Relaxed structures from a DFT study of the etch step *In + *OH + HI(g) → *In-I + H2O(g) (HI turning OH into H2O, with its I going to In) on amorphous InGaZnO4 with 6.9 OH per nm²

They can include metastable forms and reference structures, such as a clean host or a free molecule. Learned potentials proposed many of the starting structures, and made any amorphous part.

A slab (Ga12H15IIn12O55Zn12), relaxed in r2SCAN+rVV10 with the first 49 atoms held:
107
Lattice="10.829 0 0 0.3179 10.7511 0 0 0 27.5" pbc="T T F"
H 6.159 1.301 6.038
H 9.985 6.903 6
O 6.706 1.677 6.732
H 1.831 8.44 6.737
O 10.09 6.826 6.95
O 8.868 9.608 7.05
H 6.772 5.285 7.134
O 2.513 8.651 7.381
H 3.297 10.146 7.561
Zn 3.717 7.121 7.902
Zn 6.086 3.032 8.03
O 6.423 4.947 7.963
O 2.601 5.678 8.016
In 7.698 0.346 8.124
Zn 0.766 6.134 8.088
Ga 9.493 8.29 8.071
O 3.888 10.652 8.162
O 5.386 7.717 8.442
O 4.489 2.702 9.114
O 0.259 7.92 9.051
O 1.716 3.176 9.243
Zn 1.709 9.127 9.236
Ga 4.83 9.322 9.173
O 7.258 2.042 9.269
In 2.622 1.39 9.402
H 9.552 5.044 9.396
O 10.501 5.272 9.447
O 6.345 10.305 9.376
O 8.415 7.617 9.45
In 3.377 4.463 9.578
In 6.727 6.307 9.645
O 9.246 10.389 9.787
O 0.994 0.127 9.881
O 3.435 8.629 10.243
In 5.629 1.426 10.6
O 8.09 4.944 10.619
O 4.987 5.459 10.582
Ga 10.218 0.599 10.681
O 9.913 2.411 10.734
Zn 8.079 2.971 10.749
In 10.23 7.105 10.838
In 7.68 9.351 10.783
In 0.573 3.853 10.89
O 3.678 0.929 11.12
O 2.184 5.177 11.183
Zn 4.381 7.154 11.381
O 6.287 7.765 11.385
O 6.467 2.804 11.964
Zn 2.419 8.977 11.968
O 0.567 8.506 11.877
O 6.583 0.076 11.967
O 1.539 2.362 12.117
O 10.396 5.537 12.214
Zn 5.671 4.575 12.295
Ga 8.674 4.979 12.434
O 8.769 8.322 12.428
O 9.959 0.348 12.519
Ga 2.894 1.188 12.86
O 3.301 7.314 12.905
Ga 7.125 7.547 13.095
Ga 10.274 9.34 13.071
O 8.907 3.306 13.208
O 7.179 5.716 13.215
In 2.307 5.425 13.279
O 3.052 10.103 13.326
In 10.752 2.179 13.443
In 6.538 1.262 13.59
O 4.252 4.588 13.656
O 4.451 1.639 13.869
O 6.006 8.489 14.208
Zn 4.103 8.605 14.15
O 1.634 1.338 14.448
O 0.951 4.056 14.533
Ga 4.716 3.223 14.766
O 1.325 6.572 14.827
O 10.82 9.627 14.808
O 7.458 0.035 15.023
O 6.589 2.931 15.02
Ga 8.39 3.341 15.009
Zn 1.893 10.298 15.174
H 1.859 7.274 15.261
O 9.74 2.107 15.442
O 8.403 7.88 15.362
Ga 7.09 9.172 15.546
O 9.09 4.904 15.615
Zn 9.245 0.306 15.73
Ga 0.196 5.338 15.748
O 2.883 8.679 15.711
In 1.494 2.552 16.095
Zn 10.303 8.406 16.191
O 3.609 3.113 16.271
Ga 8.488 6.407 16.502
H 3.294 8.665 16.582
H 3.737 3.857 16.883
O 10.319 6.68 16.93
O 1.39 0.66 17.003
O 0.912 4.251 17.211
O 6.348 9.087 17.202
O 9.923 10 17.332
H 0.628 0.411 17.542
H 6.09 9.938 17.565
O 7.134 6.338 17.67
H 6.829 7.254 17.787
H 0.344 4.23 17.987
I 4.098 6.127 18.034
H 9.224 9.895 17.983
H 2.478 6.03 18.141

A slab (Ga12H15IIn12O55Zn12), relaxed in r2SCAN+rVV10 with the first 49 atoms held:
107
Lattice="10.829 0 0 0.3179 10.7511 0 0 0 27.5" pbc="T T F"
H 6.159 1.301 6.038
H 9.985 6.903 6
O 6.706 1.677 6.732
H 1.831 8.44 6.737
O 10.09 6.826 6.95
O 8.868 9.608 7.05
H 6.772 5.285 7.134
O 2.513 8.651 7.381
H 3.297 10.146 7.561
Zn 3.717 7.121 7.902
Zn 6.086 3.032 8.03
O 6.423 4.947 7.963
O 2.601 5.678 8.016
In 7.698 0.346 8.124
Zn 0.766 6.134 8.088
Ga 9.493 8.29 8.071
O 3.888 10.652 8.162
O 5.386 7.717 8.442
O 4.489 2.702 9.114
O 0.259 7.92 9.051
O 1.716 3.176 9.243
Zn 1.709 9.127 9.236
Ga 4.83 9.322 9.173
O 7.258 2.042 9.269
In 2.622 1.39 9.402
H 9.552 5.044 9.396
O 10.501 5.272 9.447
O 6.345 10.305 9.376
O 8.415 7.617 9.45
In 3.377 4.463 9.578
In 6.727 6.307 9.645
O 9.246 10.389 9.787
O 0.994 0.127 9.881
O 3.435 8.629 10.243
In 5.629 1.426 10.6
O 8.09 4.944 10.619
O 4.987 5.459 10.582
Ga 10.218 0.599 10.681
O 9.913 2.411 10.734
Zn 8.079 2.971 10.749
In 10.23 7.105 10.838
In 7.68 9.351 10.783
In 0.573 3.853 10.89
O 3.678 0.929 11.12
O 2.184 5.177 11.183
Zn 4.381 7.154 11.381
O 6.287 7.765 11.385
O 6.467 2.804 11.964
Zn 2.419 8.977 11.968
O 0.579 8.466 11.91
O 6.616 0.096 11.961
O 1.542 2.328 12.068
O 10.366 5.484 12.207
Zn 5.681 4.606 12.273
O 8.791 8.319 12.415
O 9.975 0.323 12.512
Ga 8.662 4.9 12.518
Ga 2.917 1.175 12.852
O 3.325 7.334 12.913
Ga 7.148 7.551 13.081
Ga 10.297 9.323 13.106
O 7.159 5.718 13.203
In 2.273 5.487 13.264
O 3.062 10.103 13.314
In 10.787 2.145 13.395
O 8.813 3.2 13.355
In 6.657 1.336 13.545
O 4.223 4.614 13.593
O 4.523 1.629 13.825
Zn 4.15 8.639 14.142
O 6.057 8.569 14.148
O 1.747 1.392 14.432
O 1.02 4.139 14.498
Ga 4.535 3.227 14.679
O 1.339 6.698 14.825
O 10.862 9.671 14.828
O 7.521 0.183 15.055
O 6.505 3.032 15.117
Zn 1.952 10.335 15.176
Ga 8.626 3.355 15.271
O 9.19 5.088 15.3
H 1.914 7.348 15.285
O 8.448 8.025 15.332
O 10.035 2.1 15.413
Ga 7.107 9.287 15.495
Ga 0.248 5.436 15.718
O 2.982 8.723 15.732
Zn 9.312 0.371 15.825
H 6.476 2.656 16.023
In 1.405 2.574 16.09
Zn 10.34 8.451 16.23
O 3.569 3.169 16.259
Ga 8.48 6.458 16.356
H 3.462 8.819 16.563
H 3.688 3.937 16.831
O 10.271 6.71 16.928
O 1.458 0.675 16.983
O 6.126 9.186 17.016
O 0.909 4.319 17.163
O 6.968 6.195 17.262
H 6.548 7.054 17.417
O 10.046 10.04 17.372
H 0.721 0.396 17.544
H 6.207 9.955 17.585
I 8.115 2.798 17.911
H 0.34 4.33 17.942
H 9.435 10.027 18.113

A slab (Ga12H13IIn12O54Zn12), relaxed in r2SCAN+rVV10 with the first 49 atoms held:
104
Lattice="10.829 0 0 0.3179 10.7511 0 0 0 27.5" pbc="T T F"
H 6.159 1.301 6.038
H 9.985 6.903 6
O 6.706 1.677 6.732
H 1.832 8.44 6.737
O 10.09 6.826 6.95
O 8.868 9.608 7.05
H 6.772 5.285 7.134
O 2.513 8.651 7.381
H 3.297 10.146 7.561
Zn 3.717 7.121 7.902
Zn 6.086 3.032 8.03
O 6.423 4.947 7.963
O 2.601 5.678 8.016
In 7.698 0.346 8.124
Zn 0.766 6.134 8.088
Ga 9.493 8.29 8.071
O 3.888 10.652 8.162
O 5.386 7.717 8.442
O 4.489 2.702 9.114
O 0.259 7.92 9.051
O 1.716 3.176 9.243
Zn 1.709 9.127 9.236
Ga 4.83 9.322 9.173
O 7.258 2.042 9.269
In 2.622 1.39 9.402
H 9.552 5.044 9.396
O 10.501 5.272 9.447
O 8.415 7.617 9.45
O 6.345 10.305 9.376
In 3.377 4.463 9.578
In 6.727 6.307 9.645
O 9.246 10.39 9.787
O 0.994 0.127 9.881
O 3.435 8.628 10.243
In 5.629 1.426 10.6
O 8.09 4.944 10.619
O 4.987 5.459 10.582
Ga 10.218 0.599 10.681
O 9.913 2.411 10.734
Zn 8.079 2.971 10.749
In 10.23 7.105 10.838
In 7.68 9.351 10.783
In 0.573 3.853 10.89
O 3.678 0.929 11.12
O 2.184 5.177 11.183
Zn 4.381 7.154 11.381
O 6.286 7.765 11.385
O 6.467 2.804 11.964
Zn 2.419 8.978 11.968
O 0.567 8.508 11.883
O 6.585 0.086 11.96
O 1.535 2.366 12.21
O 10.41 5.536 12.214
Zn 5.69 4.592 12.274
Ga 8.682 4.981 12.434
O 8.779 8.323 12.396
O 9.995 0.354 12.525
Ga 2.9 1.221 12.848
O 3.271 7.337 12.894
Ga 7.151 7.563 13.14
Ga 10.254 9.346 13.06
O 8.915 3.288 13.164
O 7.179 5.72 13.201
In 2.271 5.453 13.272
O 2.982 10.157 13.318
In 10.748 2.165 13.527
In 6.486 1.253 13.592
O 4.243 4.648 13.618
O 4.4 1.694 13.89
O 5.946 8.574 14.105
Zn 4.07 8.604 14.15
O 0.967 4.087 14.547
O 1.569 1.33 14.668
Ga 4.738 3.306 14.732
O 1.233 6.647 14.782
O 10.752 9.635 14.818
O 7.376 0.038 15.03
O 6.569 2.948 14.983
Ga 8.357 3.346 14.953
Zn 1.833 10.211 15.01
O 8.244 7.853 15.17
H 1.786 7.292 15.27
O 9.655 2.109 15.446
O 9.083 4.93 15.447
Ga 6.972 9.189 15.524
Ga 10.961 5.403 15.716
O 2.872 8.705 15.715
Zn 9.131 0.357 15.823
Zn 10.123 8.411 16.135
In 1.6 2.724 16.162
O 3.694 3.315 16.279
Ga 8.331 6.374 16.323
H 3.355 8.847 16.539
H 3.873 4.031 16.898
O 10.12 6.703 16.874
O 5.943 8.939 16.996
O 0.98 4.474 17.171
O 9.294 9.828 17.247
O 6.847 6.056 17.254
H 6.381 6.899 17.374
H 6.195 9.513 17.724
H 0.523 4.5 18.017
I 1.353 0.754 18.115
H 9.77 10.056 18.052

A slab (Ga12H13IIn12O54Zn12), relaxed in r2SCAN+rVV10 with the first 49 atoms held:
104
Lattice="10.829 0 0 0.3179 10.7511 0 0 0 27.5" pbc="T T F"
H 6.16 1.3 6.04
H 9.98 6.9 6
O 6.71 1.68 6.73
H 1.83 8.44 6.74
O 10.09 6.83 6.95
O 8.87 9.61 7.05
H 6.77 5.29 7.13
O 2.51 8.65 7.38
H 3.3 10.15 7.56
Zn 3.72 7.12 7.9
Zn 6.09 3.03 8.03
O 6.42 4.95 7.96
O 2.6 5.68 8.02
In 7.7 0.35 8.12
Zn 0.77 6.13 8.09
Ga 9.49 8.29 8.07
O 3.89 10.65 8.16
O 5.39 7.72 8.44
O 0.26 7.92 9.05
O 4.49 2.7 9.11
O 1.72 3.18 9.24
Zn 1.71 9.13 9.24
Ga 4.83 9.32 9.17
O 7.26 2.04 9.27
In 2.62 1.39 9.4
H 9.55 5.04 9.4
O 10.5 5.27 9.45
O 8.42 7.62 9.45
O 6.35 10.31 9.38
In 3.38 4.46 9.58
In 6.73 6.31 9.65
O 9.25 10.39 9.79
O 0.99 0.13 9.88
O 3.44 8.63 10.24
In 5.63 1.43 10.6
O 8.09 4.94 10.62
O 4.99 5.46 10.58
Ga 10.22 0.6 10.68
O 9.91 2.41 10.73
Zn 8.08 2.97 10.75
In 10.23 7.1 10.84
In 7.68 9.35 10.78
In 0.57 3.85 10.89
O 3.68 0.93 11.12
O 2.18 5.18 11.18
Zn 4.38 7.15 11.38
O 6.29 7.77 11.38
O 6.47 2.8 11.96
Zn 2.42 8.98 11.97
O 0.57 8.5 11.891
O 6.578 0.08 11.963
O 1.536 2.364 12.196
O 10.409 5.53 12.216
Zn 5.695 4.591 12.266
Ga 8.684 4.974 12.438
O 8.781 8.326 12.395
O 10.005 0.349 12.526
Ga 2.901 1.223 12.852
O 3.275 7.337 12.893
Ga 7.156 7.559 13.139
Ga 10.259 9.342 13.068
O 8.916 3.277 13.159
O 7.177 5.716 13.194
In 2.273 5.45 13.265
O 2.994 10.152 13.323
In 10.755 2.162 13.524
In 6.492 1.26 13.584
O 4.249 4.65 13.604
O 4.406 1.699 13.892
Zn 4.071 8.605 14.145
O 5.947 8.569 14.122
O 0.982 4.078 14.541
O 1.586 1.336 14.642
Ga 4.752 3.317 14.722
O 1.227 6.638 14.765
O 10.754 9.635 14.831
O 7.381 0.059 15.033
O 6.579 2.951 14.982
Ga 8.368 3.333 14.952
Zn 1.832 10.224 15.017
O 8.252 7.832 15.14
H 1.775 7.298 15.24
O 9.667 2.101 15.445
O 9.093 4.924 15.423
Ga 7.016 9.188 15.498
Ga 10.97 5.39 15.706
O 2.847 8.679 15.696
Zn 9.139 0.354 15.845
In 1.64 2.719 16.153
Zn 10.159 8.408 16.166
O 3.721 3.345 16.273
Ga 8.345 6.364 16.303
H 3.231 8.783 16.573
H 3.89 4.078 16.876
O 10.128 6.689 16.866
O 0.983 4.459 17.161
O 6.307 8.993 17.158
O 6.874 6.035 17.253
O 9.485 9.86 17.298
H 6.466 6.878 17.498
H 5.992 9.814 17.547
H 8.667 9.699 17.779
I 1.529 0.701 18.043
H 0.53 4.485 18.009

A slab (Ga12H13IIn12O54Zn12), relaxed in r2SCAN+rVV10 with the first 49 atoms held:
104
Lattice="10.829 0 0 0.3179 10.7511 0 0 0 27.5" pbc="T T F"
H 6.159 1.301 6.038
H 9.985 6.903 6
O 6.706 1.677 6.732
H 1.831 8.44 6.737
O 10.09 6.826 6.95
O 8.868 9.608 7.05
H 6.772 5.285 7.134
O 2.513 8.651 7.381
H 3.297 10.146 7.561
Zn 3.717 7.121 7.902
Zn 6.086 3.032 8.03
O 6.423 4.947 7.963
O 2.601 5.678 8.016
In 7.698 0.346 8.124
Zn 0.766 6.134 8.088
Ga 9.493 8.29 8.071
O 3.888 10.652 8.162
O 5.386 7.717 8.442
O 4.489 2.702 9.114
O 0.259 7.92 9.051
O 1.716 3.176 9.243
Zn 1.709 9.127 9.236
Ga 4.83 9.322 9.173
O 7.258 2.042 9.269
In 2.622 1.39 9.402
H 9.552 5.044 9.396
O 10.501 5.272 9.447
O 6.345 10.305 9.376
O 8.415 7.617 9.45
In 3.377 4.463 9.578
In 6.727 6.307 9.645
O 9.246 10.389 9.787
O 0.994 0.127 9.881
O 3.435 8.629 10.243
In 5.629 1.426 10.6
O 8.09 4.944 10.619
O 4.987 5.459 10.582
Ga 10.218 0.599 10.681
O 9.913 2.411 10.734
Zn 8.079 2.971 10.749
In 10.23 7.105 10.838
In 7.68 9.351 10.783
In 0.573 3.853 10.89
O 3.678 0.929 11.12
O 2.184 5.177 11.183
Zn 4.381 7.154 11.381
O 6.287 7.765 11.385
O 6.467 2.804 11.964
Zn 2.419 8.977 11.968
O 0.568 8.504 11.889
O 6.582 0.083 11.964
O 1.533 2.363 12.205
O 10.409 5.534 12.214
Zn 5.693 4.595 12.26
Ga 8.683 4.978 12.438
O 8.778 8.327 12.394
O 9.998 0.349 12.525
Ga 2.901 1.224 12.849
O 3.271 7.339 12.893
Ga 7.154 7.56 13.147
Ga 10.255 9.342 13.065
O 8.912 3.278 13.156
O 7.174 5.716 13.195
In 2.268 5.455 13.27
O 2.986 10.156 13.322
In 10.75 2.163 13.529
In 6.486 1.262 13.586
O 4.237 4.643 13.585
O 4.404 1.706 13.886
O 5.936 8.575 14.12
Zn 4.06 8.602 14.151
O 1 4.081 14.547
O 1.565 1.334 14.663
Ga 4.753 3.332 14.715
O 1.212 6.645 14.768
O 10.747 9.637 14.826
Ga 8.361 3.342 14.948
O 7.364 0.06 15.044
O 6.572 2.95 14.996
Zn 1.826 10.222 15.008
O 8.239 7.834 15.132
H 1.769 7.293 15.25
O 9.652 2.105 15.443
O 9.091 4.938 15.394
Ga 7 9.186 15.504
Ga 10.962 5.387 15.707
O 2.831 8.681 15.699
Zn 9.13 0.353 15.827
In 1.658 2.734 16.157
Zn 10.169 8.406 16.163
O 3.711 3.445 16.251
Ga 8.341 6.366 16.295
H 3.213 8.782 16.577
O 10.118 6.692 16.864
H 4.167 3.314 17.088
O 0.893 4.417 17.167
O 6.296 8.965 17.159
O 6.891 5.991 17.255
O 9.543 9.878 17.293
H 6.443 6.814 17.495
H 5.977 9.775 17.566
H 8.765 9.731 17.838
H 0.428 4.433 18.008
I 1.749 0.755 18.093
